Relaxed structures from a DFT study of the bcc Mo(110) / 7.1 N atoms per nm² / bcc W(110) junction

They can include metastable forms and reference structures, such as a clean host or a free molecule. Learned potentials proposed many of the starting structures, and made any amorphous part.

The stack (Mo40N4W40), relaxed in r2SCAN under constraints:
84
Lattice="7.7401 0 0 2.58 7.2974 0 0 0 34" pbc="T T F"
Mo 3.87 0 6.5
Mo 1.29 0.912 6.5
Mo 6.45 1.824 6.5
Mo 3.87 2.737 6.5
Mo 1.29 3.649 6.5
Mo 6.45 4.561 6.5
Mo 3.87 5.473 6.5
Mo 9.03 6.385 6.5
Mo 0 0 8.722
Mo 5.16 0.912 8.722
Mo 2.58 1.824 8.722
Mo 7.74 2.737 8.722
Mo 5.16 3.649 8.722
Mo 2.58 4.561 8.722
Mo 7.74 5.473 8.722
Mo 5.16 6.385 8.722
Mo 1.283 0.915 10.914
Mo 6.453 1.829 10.934
Mo 3.884 2.749 10.932
Mo 6.463 7.273 10.934
Mo 1.296 3.654 10.96
Mo 6.468 4.545 10.99
Mo 3.882 5.451 10.951
Mo 9.03 6.357 10.951
Mo 7.645 0.002 13.103
Mo 5.096 0.927 13.104
Mo 2.57 1.872 13.074
Mo 5.115 6.422 13.116
Mo 7.841 2.611 13.256
Mo 5.325 3.575 13.273
Mo 2.721 4.48 13.26
Mo 7.828 5.306 13.32
N 3.405 0.613 14.452
N 6.041 5.165 14.478
N 3.455 6.104 14.468
N 8.579 6.976 14.462
Mo 1.624 0.466 15.626
Mo 6.726 1.293 15.685
Mo 4.125 2.198 15.673
Mo 1.608 3.168 15.682
Mo 4.347 4.854 15.828
Mo 9.539 5.78 15.829
Mo 6.907 6.66 15.814
Mo 6.879 3.912 15.857
W 5.567 0.324 17.992
W 2.976 1.235 17.954
W 8.148 2.13 17.98
W 5.559 3.035 18.01
W 2.991 3.954 18.006
W 8.16 4.867 18.03
W 5.567 5.798 18.01
W 2.997 6.715 17.993
W 1.707 0.313 20.243
W 6.87 1.221 20.241
W 4.283 2.13 20.245
W 1.708 3.037 20.243
W 6.866 3.953 20.249
W 4.283 4.869 20.247
W 6.865 6.698 20.25
W 9.448 5.783 20.253
W 5.577 0.305 22.491
W 2.996 1.218 22.489
W 8.156 2.13 22.489
W 5.576 3.041 22.488
W 2.997 3.954 22.49
W 8.158 4.866 22.489
W 5.578 5.779 22.492
W 2.998 6.691 22.488
W 1.707 0.306 24.741
W 6.867 1.219 24.741
W 4.287 2.131 24.741
W 1.707 3.043 24.741
W 6.867 3.955 24.741
W 4.287 4.867 24.741
W 9.447 5.779 24.741
W 6.867 6.692 24.741
W 5.577 0.306 26.987
W 2.997 1.219 26.987
W 8.157 2.131 26.987
W 5.577 3.043 26.987
W 2.997 3.955 26.987
W 8.157 4.867 26.987
W 5.577 5.779 26.987
W 2.997 6.692 26.987

The stack (Mo40N4W40), relaxed in r2SCAN under constraints:
84
Lattice="7.7401 0 0 2.58 7.2974 0 0 0 34" pbc="T T F"
Mo 3.87 0 6.5
Mo 1.29 0.912 6.5
Mo 6.45 1.824 6.5
Mo 3.87 2.737 6.5
Mo 1.29 3.649 6.5
Mo 6.45 4.561 6.5
Mo 3.87 5.473 6.5
Mo 9.03 6.385 6.5
Mo 0 0 8.722
Mo 5.16 0.912 8.722
Mo 2.58 1.824 8.722
Mo 7.74 2.737 8.722
Mo 5.16 3.649 8.722
Mo 2.58 4.561 8.722
Mo 7.74 5.473 8.722
Mo 5.16 6.385 8.722
Mo 1.279 0.908 10.929
Mo 3.879 2.745 10.928
Mo 1.29 3.651 10.918
Mo 6.458 7.288 10.946
Mo 6.429 1.844 10.976
Mo 6.435 4.58 10.955
Mo 3.86 5.5 10.974
Mo 9.017 6.406 10.954
Mo 2.579 1.829 13.06
Mo 7.748 2.695 13.114
Mo 2.617 4.536 13.113
Mo 7.729 5.494 13.109
Mo 7.637 0.005 13.228
Mo 5.188 3.755 13.231
Mo 5.028 1.031 13.296
Mo 5.094 6.551 13.294
N 1.727 3.03 14.448
N 6.888 3.983 14.468
N 9.433 5.783 14.466
N 6.855 6.728 14.488
Mo 0.974 1.44 15.657
Mo 6.103 2.464 15.719
Mo 3.481 3.211 15.658
Mo 3.388 6.012 15.717
Mo 8.595 4.266 15.822
Mo 5.972 5.225 15.827
Mo 8.567 7.056 15.828
Mo 3.424 0.634 15.873
W 7.309 0.626 17.979
W 4.723 1.553 18.02
W 2.13 2.464 17.993
W 7.301 3.357 17.995
W 4.716 4.267 17.981
W 2.145 5.185 17.995
W 7.292 6.109 18.03
W 4.704 7.014 18.02
W 0.84 1.552 20.248
W 3.42 3.376 20.248
W 3.418 0.643 20.252
W 6.002 2.461 20.252
W 8.581 4.288 20.252
W 5.998 5.196 20.256
W 3.421 6.11 20.253
W 8.586 7.025 20.257
W 7.289 0.641 22.496
W 4.71 1.555 22.495
W 2.129 2.465 22.493
W 7.291 3.377 22.497
W 4.709 4.29 22.496
W 2.13 5.2 22.497
W 7.289 6.115 22.494
W 4.707 7.026 22.495
W 3.42 0.64 24.747
W 0.84 1.552 24.747
W 6 2.465 24.747
W 3.42 3.377 24.747
W 8.58 4.289 24.747
W 6 5.201 24.747
W 3.42 6.113 24.747
W 8.58 7.025 24.747
W 7.29 0.64 26.993
W 4.71 1.552 26.993
W 2.13 2.465 26.993
W 7.29 3.377 26.993
W 4.71 4.289 26.993
W 2.13 5.201 26.993
W 7.29 6.113 26.993
W 4.71 7.025 26.993

The stack (Mo40N4W40), relaxed in r2SCAN under constraints:
84
Lattice="7.7401 0 0 2.58 7.2974 0 0 0 34" pbc="T T F"
Mo 3.87 0 6.5
Mo 1.29 0.912 6.5
Mo 6.45 1.824 6.5
Mo 3.87 2.737 6.5
Mo 1.29 3.649 6.5
Mo 6.45 4.561 6.5
Mo 3.87 5.473 6.5
Mo 9.03 6.385 6.5
Mo 0 0 8.722
Mo 5.16 0.912 8.722
Mo 2.58 1.824 8.722
Mo 7.74 2.737 8.722
Mo 5.16 3.649 8.722
Mo 2.58 4.561 8.722
Mo 7.74 5.473 8.722
Mo 5.16 6.385 8.722
Mo 6.457 1.827 10.927
Mo 3.872 2.75 10.938
Mo 9.032 3.661 10.941
Mo 9.042 6.365 10.945
Mo 6.439 7.291 10.91
Mo 1.3 0.888 10.952
Mo 6.464 4.542 10.976
Mo 3.886 5.448 10.986
Mo 7.668 0.024 13.109
Mo 5.121 0.938 13.094
Mo 2.578 1.811 13.058
Mo 7.749 5.486 13.091
Mo 5.278 3.539 13.239
Mo 7.85 2.711 13.256
Mo 2.716 4.423 13.343
Mo 5.166 6.275 13.279
N 3.401 0.583 14.456
N 8.628 4.267 14.471
N 3.441 6.087 14.482
N 8.59 7.014 14.466
Mo 1.673 0.364 15.678
Mo 6.749 1.315 15.674
Mo 4.163 2.231 15.651
Mo 6.863 4.043 15.703
Mo 4.346 4.835 15.847
Mo 9.499 5.765 15.82
Mo 6.931 6.726 15.842
Mo 1.678 3.012 15.864
W 5.587 0.327 17.99
W 3.006 1.219 18.002
W 8.142 2.136 17.985
W 5.582 3.045 17.982
W 3.011 3.949 18.017
W 8.167 4.862 18.033
W 5.587 5.795 17.998
W 3.002 6.71 18.004
W 1.72 0.309 20.248
W 6.879 1.22 20.249
W 4.304 2.13 20.245
W 6.877 3.952 20.249
W 1.72 3.034 20.255
W 4.303 4.867 20.254
W 9.46 5.779 20.253
W 6.883 6.692 20.252
W 5.592 0.303 22.493
W 3.012 1.214 22.493
W 8.172 2.127 22.494
W 5.592 3.039 22.494
W 3.013 3.952 22.493
W 8.172 4.863 22.494
W 5.592 5.776 22.494
W 3.012 6.688 22.496
W 1.722 0.303 24.745
W 6.882 1.216 24.745
W 4.302 2.128 24.745
W 1.722 3.04 24.745
W 6.882 3.952 24.745
W 4.302 4.864 24.745
W 9.462 5.776 24.745
W 6.882 6.689 24.745
W 5.592 0.303 26.991
W 3.012 1.216 26.991
W 8.172 2.128 26.991
W 5.592 3.04 26.991
W 3.012 3.952 26.991
W 8.172 4.864 26.991
W 5.592 5.776 26.991
W 3.012 6.689 26.991

The stack (Mo40N4W40), relaxed in r2SCAN under constraints:
84
Lattice="7.7401 0 0 2.58 7.2974 0 0 0 34" pbc="T T F"
Mo 3.87 0 6.5
Mo 1.29 0.912 6.5
Mo 6.45 1.824 6.5
Mo 3.87 2.737 6.5
Mo 1.29 3.649 6.5
Mo 6.45 4.561 6.5
Mo 3.87 5.473 6.5
Mo 9.03 6.385 6.5
Mo 0 0 8.722
Mo 5.16 0.912 8.722
Mo 2.58 1.824 8.722
Mo 7.74 2.737 8.722
Mo 5.16 3.649 8.722
Mo 2.58 4.561 8.722
Mo 7.74 5.473 8.722
Mo 5.16 6.385 8.722
Mo 3.869 0.001 10.936
Mo 6.449 1.825 10.936
Mo 9.029 3.65 10.936
Mo 3.869 5.474 10.936
Mo 1.3 0.897 10.958
Mo 3.88 2.722 10.958
Mo 6.46 4.546 10.958
Mo 9.04 6.37 10.958
Mo 7.734 0.005 13.066
Mo 2.574 1.829 13.066
Mo 5.154 3.653 13.066
Mo 7.734 5.478 13.066
Mo 5.226 0.828 13.295
Mo 7.806 2.652 13.295
Mo 2.646 4.476 13.295
Mo 5.226 6.301 13.295
N 3.423 0.634 14.474
N 6.003 2.458 14.474
N 8.583 4.283 14.474
N 3.423 6.107 14.474
Mo 1.63 0.426 15.682
Mo 4.21 2.25 15.682
Mo 6.79 4.074 15.682
Mo 9.37 5.899 15.682
Mo 6.858 1.253 15.87
Mo 1.698 3.077 15.87
Mo 4.278 4.902 15.87
Mo 6.858 6.726 15.87
W 5.554 0.357 18.007
W 2.98 1.259 18.02
W 8.134 2.181 18.007
W 5.56 3.084 18.02
W 2.974 4.005 18.007
W 8.14 4.908 18.02
W 5.554 5.83 18.007
W 2.98 6.732 18.02
W 1.691 0.346 20.259
W 6.853 1.255 20.268
W 4.271 2.171 20.259
W 1.693 3.08 20.268
W 6.851 3.995 20.259
W 4.273 4.904 20.268
W 9.431 5.819 20.259
W 6.853 6.728 20.268
W 5.563 0.344 22.505
W 2.983 1.255 22.506
W 8.143 2.168 22.505
W 5.563 3.08 22.506
W 2.983 3.993 22.505
W 8.143 4.904 22.506
W 5.563 5.817 22.505
W 2.983 6.728 22.506
W 1.692 0.344 24.757
W 6.852 1.256 24.757
W 4.272 2.169 24.757
W 1.692 3.081 24.757
W 6.852 3.993 24.757
W 4.272 4.905 24.757
W 9.432 5.817 24.757
W 6.852 6.73 24.757
W 5.562 0.344 27.003
W 2.982 1.256 27.003
W 8.142 2.169 27.003
W 5.562 3.081 27.003
W 2.982 3.993 27.003
W 8.142 4.905 27.003
W 5.562 5.817 27.003
W 2.982 6.73 27.003

The stack (Mo40N4W40), relaxed in r2SCAN under constraints:
84
Lattice="7.7401 0 0 2.58 7.2974 0 0 0 34" pbc="T T F"
Mo 3.87 0 6.5
Mo 1.29 0.912 6.5
Mo 6.45 1.824 6.5
Mo 3.87 2.737 6.5
Mo 1.29 3.649 6.5
Mo 6.45 4.561 6.5
Mo 3.87 5.473 6.5
Mo 9.03 6.385 6.5
Mo 0 0 8.722
Mo 5.16 0.912 8.722
Mo 2.58 1.824 8.722
Mo 7.74 2.737 8.722
Mo 5.16 3.649 8.722
Mo 2.58 4.561 8.722
Mo 7.74 5.473 8.722
Mo 5.16 6.385 8.722
Mo 3.865 0.02 10.915
Mo 3.88 2.727 10.939
Mo 9.011 3.659 10.915
Mo 6.458 4.551 10.938
Mo 1.29 0.883 10.962
Mo 6.464 1.804 10.972
Mo 3.859 5.486 10.958
Mo 9.059 6.375 10.966
Mo 2.535 1.857 13.034
Mo 7.723 5.524 13.035
Mo 5.092 3.742 13.073
Mo 7.763 2.612 13.248
Mo 5.272 0.853 13.252
Mo 2.586 4.45 13.26
Mo 5.264 6.349 13.255
Mo 2.666 7.174 13.279
N 3.537 0.776 14.401
N 5.964 2.514 14.445
N 8.409 4.219 14.402
Mo 1.859 0.721 15.584
Mo 4.212 2.447 15.623
Mo 6.604 4.14 15.624
Mo 9.018 5.78 15.588
Mo 4.082 5.177 15.681
Mo 6.815 1.302 15.833
Mo 1.635 3.191 15.847
Mo 6.765 6.819 15.844
N 2.833 6.934 15.842
W 5.455 3.226 17.945
W 2.891 6.853 17.927
W 5.442 0.482 17.977
W 2.895 1.385 17.994
W 8.048 2.325 17.978
W 2.894 4.128 17.974
W 8.044 5.027 17.994
W 5.461 5.943 17.973
W 1.594 0.477 20.221
W 6.758 1.386 20.216
W 4.178 2.302 20.222
W 1.601 3.212 20.228
W 6.752 4.123 20.223
W 4.175 5.038 20.216
W 9.335 5.95 20.221
W 6.754 6.856 20.229
W 5.467 0.476 22.463
W 2.888 1.388 22.464
W 8.045 2.299 22.464
W 5.466 3.211 22.464
W 2.886 4.125 22.464
W 8.046 5.034 22.463
W 5.464 5.949 22.464
W 2.886 6.861 22.464
W 1.596 0.476 24.714
W 6.756 1.388 24.714
W 4.176 2.3 24.714
W 1.596 3.212 24.714
W 6.756 4.125 24.714
W 4.176 5.037 24.714
W 9.336 5.949 24.714
W 6.756 6.861 24.714
W 5.466 0.476 26.96
W 2.886 1.388 26.96
W 8.046 2.3 26.96
W 5.466 3.212 26.96
W 2.886 4.125 26.96
W 8.046 5.037 26.96
W 5.466 5.949 26.96
W 2.886 6.861 26.96

The stack (Mo40N4W40), relaxed in r2SCAN under constraints:
84
Lattice="7.7401 0 0 2.58 7.2974 0 0 0 34" pbc="T T F"
Mo 3.87 0 6.5
Mo 1.29 0.912 6.5
Mo 6.45 1.824 6.5
Mo 3.87 2.737 6.5
Mo 1.29 3.649 6.5
Mo 6.45 4.561 6.5
Mo 3.87 5.473 6.5
Mo 9.03 6.385 6.5
Mo 0 0 8.722
Mo 5.16 0.912 8.722
Mo 2.58 1.824 8.722
Mo 7.74 2.737 8.722
Mo 5.16 3.649 8.722
Mo 2.58 4.561 8.722
Mo 7.74 5.473 8.722
Mo 5.16 6.385 8.722
Mo 1.27 0.91 10.91
Mo 3.883 2.757 10.909
Mo 9.019 3.662 10.942
Mo 6.461 7.278 10.93
Mo 6.46 1.812 10.962
Mo 6.467 4.553 10.977
Mo 3.878 5.455 10.971
Mo 9.032 6.363 10.964
Mo 2.535 1.895 13.028
Mo 5.091 0.97 13.081
Mo 5.136 6.463 13.087
Mo 7.786 2.639 13.198
Mo 2.694 4.468 13.25
Mo 10.262 7.185 13.233
Mo 5.282 3.655 13.274
Mo 7.832 5.312 13.337
N 3.427 0.699 14.414
N 6.035 5.247 14.47
N 8.523 7.008 14.455
Mo 1.466 0.733 15.335
Mo 6.692 1.334 15.642
Mo 4.105 2.342 15.567
Mo 1.587 3.29 15.603
Mo 4.254 5.067 15.669
Mo 6.838 3.961 15.83
Mo 9.47 5.846 15.822
Mo 6.895 6.767 15.831
N 4.903 6.875 16.729
W 3.01 1.254 17.892
W 8.169 2.187 17.945
W 3.083 6.768 17.902
W 5.615 0.346 18
W 5.571 3.06 17.963
W 3.034 3.981 17.957
W 8.226 4.894 18.008
W 5.708 5.695 18.138
W 1.766 0.327 20.22
W 6.929 1.237 20.213
W 4.33 2.145 20.217
W 1.762 3.054 20.208
W 4.327 4.877 20.239
W 9.516 5.804 20.228
W 6.936 3.942 20.264
W 6.933 6.713 20.252
W 5.638 0.322 22.477
W 3.055 1.233 22.471
W 8.221 2.137 22.471
W 5.635 3.053 22.474
W 3.053 3.966 22.474
W 8.218 4.877 22.474
W 5.636 5.79 22.48
W 3.056 6.706 22.474
W 1.766 0.318 24.725
W 6.926 1.23 24.725
W 4.346 2.142 24.725
W 1.766 3.054 24.725
W 6.926 3.967 24.725
W 4.346 4.879 24.725
W 9.506 5.791 24.725
W 6.926 6.703 24.725
W 5.636 0.318 26.971
W 3.056 1.23 26.971
W 8.216 2.142 26.971
W 5.636 3.054 26.971
W 3.056 3.967 26.971
W 8.216 4.879 26.971
W 5.636 5.791 26.971
W 3.056 6.703 26.971

The stack (Mo39N4W40), relaxed in r2SCAN under constraints:
83
Lattice="7.7401 0 0 2.58 7.2974 0 0 0 34" pbc="T T F"
Mo 3.87 0 6.5
Mo 1.29 0.912 6.5
Mo 6.45 1.824 6.5
Mo 3.87 2.737 6.5
Mo 1.29 3.649 6.5
Mo 6.45 4.561 6.5
Mo 3.87 5.473 6.5
Mo 9.03 6.385 6.5
Mo 0 0 8.722
Mo 5.16 0.912 8.722
Mo 2.58 1.824 8.722
Mo 7.74 2.737 8.722
Mo 5.16 3.649 8.722
Mo 2.58 4.561 8.722
Mo 7.74 5.473 8.722
Mo 5.16 6.385 8.722
Mo 1.259 0.907 10.946
Mo 6.478 1.798 10.935
Mo 3.863 2.745 10.904
Mo 9.018 3.668 10.946
Mo 6.467 4.584 10.944
Mo 3.857 5.491 10.947
Mo 6.468 7.263 10.936
Mo 9.017 6.403 10.997
Mo 2.623 1.705 13.006
Mo 5.259 3.564 13.006
Mo 5.108 0.985 13.19
Mo 7.768 2.85 13.221
Mo 2.531 4.631 13.183
Mo 5.049 6.394 13.213
Mo 7.633 0.088 13.337
Mo 7.692 5.608 13.337
N 1.928 2.985 14.375
N 4.289 4.65 14.375
Mo 3.84 0.158 15.478
Mo 1.349 1.333 15.481
Mo 6.311 1.901 15.475
Mo 3.721 2.954 15.519
Mo 6.044 4.646 15.477
N 7.409 0.181 15.552
N 7.686 5.852 15.552
Mo 8.786 4.21 15.665
Mo 3.439 5.898 15.663
W 7.494 0.319 17.707
W 7.53 3.034 17.746
W 7.531 5.817 17.709
W 4.958 6.686 17.747
W 4.942 1.229 17.777
W 2.383 2.117 17.776
W 4.96 3.938 17.775
W 2.384 4.845 17.824
W 3.662 0.299 20.002
W 1.076 1.212 20.003
W 6.246 2.126 20.002
W 3.666 3.035 20.026
W 8.81 3.95 20.01
W 6.247 4.868 20.004
W 3.667 5.786 20.01
W 8.822 6.689 20
W 7.531 0.303 22.247
W 4.954 1.213 22.249
W 2.372 2.127 22.247
W 7.532 3.039 22.249
W 4.952 3.951 22.247
W 7.533 5.777 22.247
W 4.953 6.688 22.249
W 2.371 4.865 22.254
W 3.662 0.302 24.499
W 1.082 1.215 24.499
W 6.242 2.127 24.499
W 3.662 3.039 24.499
W 8.822 3.951 24.499
W 6.242 4.863 24.499
W 3.662 5.776 24.499
W 8.822 6.688 24.499
W 7.532 0.302 26.745
W 4.952 1.215 26.745
W 2.372 2.127 26.745
W 7.532 3.039 26.745
W 4.952 3.951 26.745
W 2.372 4.863 26.745
W 7.532 5.776 26.745
W 4.952 6.688 26.745

The stack (Mo40N4W40), relaxed in r2SCAN under constraints:
84
Lattice="7.7401 0 0 2.58 7.2974 0 0 0 34" pbc="T T F"
Mo 3.87 0 6.5
Mo 1.29 0.912 6.5
Mo 6.45 1.824 6.5
Mo 3.87 2.737 6.5
Mo 1.29 3.649 6.5
Mo 6.45 4.561 6.5
Mo 3.87 5.473 6.5
Mo 9.03 6.385 6.5
Mo 0 0 8.722
Mo 5.16 0.912 8.722
Mo 2.58 1.824 8.722
Mo 7.74 2.737 8.722
Mo 5.16 3.649 8.722
Mo 2.58 4.561 8.722
Mo 7.74 5.473 8.722
Mo 5.16 6.385 8.722
Mo 1.289 0.893 10.919
Mo 1.304 3.643 10.902
Mo 6.435 4.577 10.943
Mo 6.457 7.283 10.933
Mo 6.434 1.837 10.956
Mo 3.87 2.766 10.952
Mo 3.858 5.497 11
Mo 9.019 6.402 10.96
Mo 2.614 1.8 13.042
Mo 7.78 2.68 13.081
Mo 7.74 5.445 13.083
Mo 7.661 0.03 13.223
Mo 5.188 3.737 13.224
Mo 2.512 4.615 13.226
Mo 5.096 0.94 13.251
Mo 5.05 6.518 13.316
N 1.714 2.99 14.42
N 6.927 3.939 14.449
N 6.9 6.666 14.452
Mo 3.69 2.99 15.342
Mo 0.981 1.296 15.554
Mo 6.174 2.326 15.641
Mo 3.426 5.9 15.701
Mo 8.644 6.874 15.683
Mo 3.413 0.515 15.834
Mo 8.584 4.164 15.841
Mo 6.026 5.138 15.815
N 2.809 4.087 16.752
W 7.289 0.596 17.94
W 2.1 2.431 17.945
W 4.644 4.193 17.909
W 4.717 1.467 17.954
W 7.256 3.318 17.997
W 7.227 6.072 18.028
W 4.658 6.978 17.996
W 1.99 5.27 18.135
W 3.363 0.61 20.226
W 0.786 1.515 20.228
W 5.941 2.427 20.223
W 3.363 3.335 20.23
W 5.932 5.155 20.236
W 8.512 4.247 20.263
W 3.37 6.082 20.253
W 8.512 7.014 20.272
W 7.231 0.612 22.486
W 4.646 1.526 22.483
W 2.071 2.43 22.481
W 7.227 3.341 22.486
W 4.651 4.255 22.487
W 2.071 5.17 22.489
W 7.228 6.084 22.486
W 4.653 6.994 22.484
W 3.359 0.609 24.736
W 0.779 1.521 24.736
W 5.939 2.433 24.736
W 3.359 3.345 24.736
W 8.519 4.257 24.736
W 5.939 5.17 24.736
W 3.359 6.082 24.736
W 8.519 6.994 24.736
W 7.229 0.609 26.982
W 4.649 1.521 26.982
W 2.069 2.433 26.982
W 7.229 3.345 26.982
W 4.649 4.257 26.982
W 2.069 5.17 26.982
W 7.229 6.082 26.982
W 4.649 6.994 26.982

The stack (Mo40N4W40), relaxed in r2SCAN under constraints:
84
Lattice="7.7401 0 0 2.58 7.2974 0 0 0 34" pbc="T T F"
Mo 3.87 0 6.5
Mo 1.29 0.912 6.5
Mo 6.45 1.824 6.5
Mo 3.87 2.737 6.5
Mo 1.29 3.649 6.5
Mo 6.45 4.561 6.5
Mo 3.87 5.473 6.5
Mo 9.03 6.385 6.5
Mo 0 0 8.722
Mo 5.16 0.912 8.722
Mo 2.58 1.824 8.722
Mo 7.74 2.737 8.722
Mo 5.16 3.649 8.722
Mo 2.58 4.561 8.722
Mo 7.74 5.473 8.722
Mo 5.16 6.385 8.722
Mo 6.45 1.859 10.903
Mo 3.86 2.765 10.924
Mo 9.027 6.36 10.926
Mo 6.447 7.277 10.929
Mo 1.292 0.901 10.951
Mo 1.304 3.648 10.984
Mo 6.462 4.548 10.986
Mo 3.871 5.458 10.958
Mo 5.082 0.992 13.013
Mo 7.64 0.074 13.062
Mo 2.591 1.788 13.154
Mo 7.808 2.751 13.206
Mo 7.793 5.461 13.237
Mo 5.141 6.296 13.21
Mo 5.278 3.579 13.265
Mo 2.7 4.477 13.312
N 3.357 6.143 14.428
N 8.512 7.094 14.416
Mo 1.375 0.751 15.311
Mo 6.578 7.202 15.321
Mo 6.604 1.532 15.49
Mo 4.111 2.507 15.524
Mo 1.578 3.282 15.633
Mo 6.819 4.251 15.667
Mo 4.304 5.042 15.824
Mo 9.425 5.899 15.794
N 7.473 6.017 16.717
N 4.902 6.948 16.702
W 5.622 0.343 17.903
W 2.996 1.305 17.853
W 8.158 2.206 17.89
W 5.622 3.062 17.939
W 3.103 6.78 17.934
W 3.08 4.006 17.986
W 8.322 4.818 18.12
W 5.764 5.735 18.086
W 1.805 0.342 20.197
W 6.955 1.246 20.185
W 4.373 2.149 20.185
W 1.81 3.044 20.231
W 4.386 4.894 20.223
W 9.556 5.817 20.239
W 6.975 6.73 20.233
W 6.965 3.948 20.257
W 5.679 0.333 22.463
W 3.099 1.237 22.46
W 8.259 2.144 22.461
W 5.672 3.059 22.462
W 3.096 3.973 22.463
W 8.258 4.885 22.471
W 5.678 5.801 22.468
W 3.099 6.717 22.463
W 1.807 0.326 24.714
W 6.967 1.239 24.714
W 4.387 2.151 24.714
W 1.807 3.063 24.714
W 6.967 3.975 24.714
W 4.387 4.887 24.714
W 9.547 5.799 24.714
W 6.967 6.712 24.714
W 5.677 0.326 26.96
W 3.097 1.239 26.96
W 8.257 2.151 26.96
W 5.677 3.063 26.96
W 3.097 3.975 26.96
W 8.257 4.887 26.96
W 5.677 5.799 26.96
W 3.097 6.712 26.96

The stack (Mo40N4W40), relaxed in r2SCAN under constraints:
84
Lattice="7.7401 0 0 2.58 7.2974 0 0 0 34" pbc="T T F"
Mo 3.87 0 6.5
Mo 1.29 0.912 6.5
Mo 6.45 1.824 6.5
Mo 3.87 2.737 6.5
Mo 1.29 3.649 6.5
Mo 6.45 4.561 6.5
Mo 3.87 5.473 6.5
Mo 9.03 6.385 6.5
Mo 0 0 8.722
Mo 5.16 0.912 8.722
Mo 2.58 1.824 8.722
Mo 7.74 2.737 8.722
Mo 5.16 3.649 8.722
Mo 2.58 4.561 8.722
Mo 7.74 5.473 8.722
Mo 5.16 6.385 8.722
Mo 3.837 0.012 10.895
Mo 6.478 1.818 10.936
Mo 3.847 2.758 10.931
Mo 6.458 4.541 10.948
Mo 9.046 6.375 10.931
Mo 1.295 0.894 10.988
Mo 1.301 3.638 10.96
Mo 3.862 5.457 10.973
Mo 5.11 1.02 13.017
Mo 7.714 5.582 13.052
Mo 2.585 1.724 13.217
Mo 5.198 3.634 13.179
Mo 5.164 6.301 13.188
Mo 2.584 7.2 13.237
Mo 7.825 2.748 13.255
Mo 2.638 4.422 13.325
N 8.554 4.354 14.444
N 8.539 7.076 14.368
Mo 6.513 1.665 15.311
Mo 6.524 7.165 15.317
Mo 1.444 0.506 15.617
Mo 4.072 2.455 15.559
Mo 6.718 4.253 15.593
Mo 4.144 5.117 15.606
Mo 1.594 3.12 15.822
Mo 9.424 5.852 15.774
N 7.257 0.441 16.722
N 7.416 6.029 16.712
W 5.48 0.373 17.905
W 2.927 1.278 17.935
W 8.031 2.106 17.919
W 5.495 3.128 17.893
W 5.581 5.857 17.876
W 2.964 3.969 17.99
W 8.168 4.772 18.105
W 3.038 6.605 18.1
W 1.685 0.312 20.223
W 6.816 1.221 20.212
W 4.25 2.136 20.193
W 1.671 3.019 20.233
W 6.816 3.945 20.218
W 4.273 4.857 20.238
W 9.41 5.782 20.236
W 6.827 6.698 20.205
W 5.541 0.305 22.462
W 2.969 1.214 22.459
W 8.122 2.125 22.466
W 5.541 3.033 22.464
W 2.964 3.949 22.462
W 8.121 4.86 22.468
W 5.545 5.774 22.465
W 2.966 6.688 22.47
W 1.674 0.3 24.715
W 6.834 1.212 24.715
W 4.254 2.125 24.715
W 1.674 3.037 24.715
W 6.834 3.949 24.715
W 4.254 4.861 24.715
W 9.414 5.773 24.715
W 6.834 6.686 24.715
W 5.544 0.3 26.961
W 2.964 1.212 26.961
W 8.124 2.125 26.961
W 5.544 3.037 26.961
W 2.964 3.949 26.961
W 8.124 4.861 26.961
W 5.544 5.773 26.961
W 2.964 6.686 26.961

The stack (Mo40N4W40), relaxed in r2SCAN under constraints:
84
Lattice="7.7401 0 0 2.58 7.2974 0 0 0 34" pbc="T T F"
Mo 3.87 0 6.5
Mo 1.29 0.912 6.5
Mo 6.45 1.824 6.5
Mo 3.87 2.737 6.5
Mo 1.29 3.649 6.5
Mo 6.45 4.561 6.5
Mo 3.87 5.473 6.5
Mo 9.03 6.385 6.5
Mo 0 0 8.722
Mo 5.16 0.912 8.722
Mo 2.58 1.824 8.722
Mo 7.74 2.737 8.722
Mo 5.16 3.649 8.722
Mo 2.58 4.561 8.722
Mo 7.74 5.473 8.722
Mo 5.16 6.385 8.722
Mo 3.868 0.026 10.923
Mo 1.285 3.629 10.935
Mo 6.454 4.538 10.938
Mo 3.876 5.456 10.938
Mo 9.015 6.406 10.907
Mo 1.304 0.918 10.974
Mo 6.462 1.816 10.977
Mo 3.883 2.73 10.965
Mo 2.475 4.63 13.075
Mo 7.649 5.549 13.063
Mo 5.169 6.356 13.124
Mo 7.765 2.721 13.245
Mo 5.178 3.581 13.239
Mo 2.624 7.284 13.16
Mo 5.256 0.825 13.266
Mo 2.732 1.78 13.265
N 3.431 3.471 14.438
N 8.485 4.328 14.434
Mo 1.37 0.732 15.328
Mo 4.015 5.342 15.308
Mo 9.145 6.045 15.525
Mo 6.709 1.435 15.646
Mo 6.595 7.001 15.559
Mo 6.758 4.15 15.674
Mo 4.294 2.258 15.815
Mo 1.715 3.199 15.776
N 4.79 6.854 16.707
N 4.845 4.174 16.756
W 2.973 1.17 17.943
W 8.172 2.168 17.949
W 2.978 6.753 17.858
W 5.571 0.274 17.962
W 3.059 3.99 17.95
W 8.199 4.876 17.959
W 5.669 2.919 18.129
W 5.664 5.643 18.073
W 1.736 0.27 20.213
W 6.918 1.161 20.237
W 4.307 2.086 20.246
W 1.748 3.015 20.211
W 4.324 4.829 20.247
W 9.495 5.751 20.206
W 6.907 6.658 20.235
W 6.932 3.907 20.275
W 5.619 0.262 22.476
W 3.032 1.174 22.478
W 8.203 2.08 22.477
W 5.62 2.995 22.483
W 3.032 3.912 22.48
W 8.204 4.825 22.48
W 5.617 5.736 22.481
W 3.038 6.646 22.474
W 1.749 0.262 24.729
W 6.909 1.174 24.729
W 4.329 2.086 24.729
W 1.749 2.998 24.729
W 6.909 3.911 24.729
W 4.329 4.823 24.729
W 9.489 5.735 24.729
W 6.909 6.647 24.729
W 5.619 0.262 26.975
W 3.039 1.174 26.975
W 8.199 2.086 26.975
W 5.619 2.998 26.975
W 3.039 3.911 26.975
W 8.199 4.823 26.975
W 5.619 5.735 26.975
W 3.039 6.647 26.975
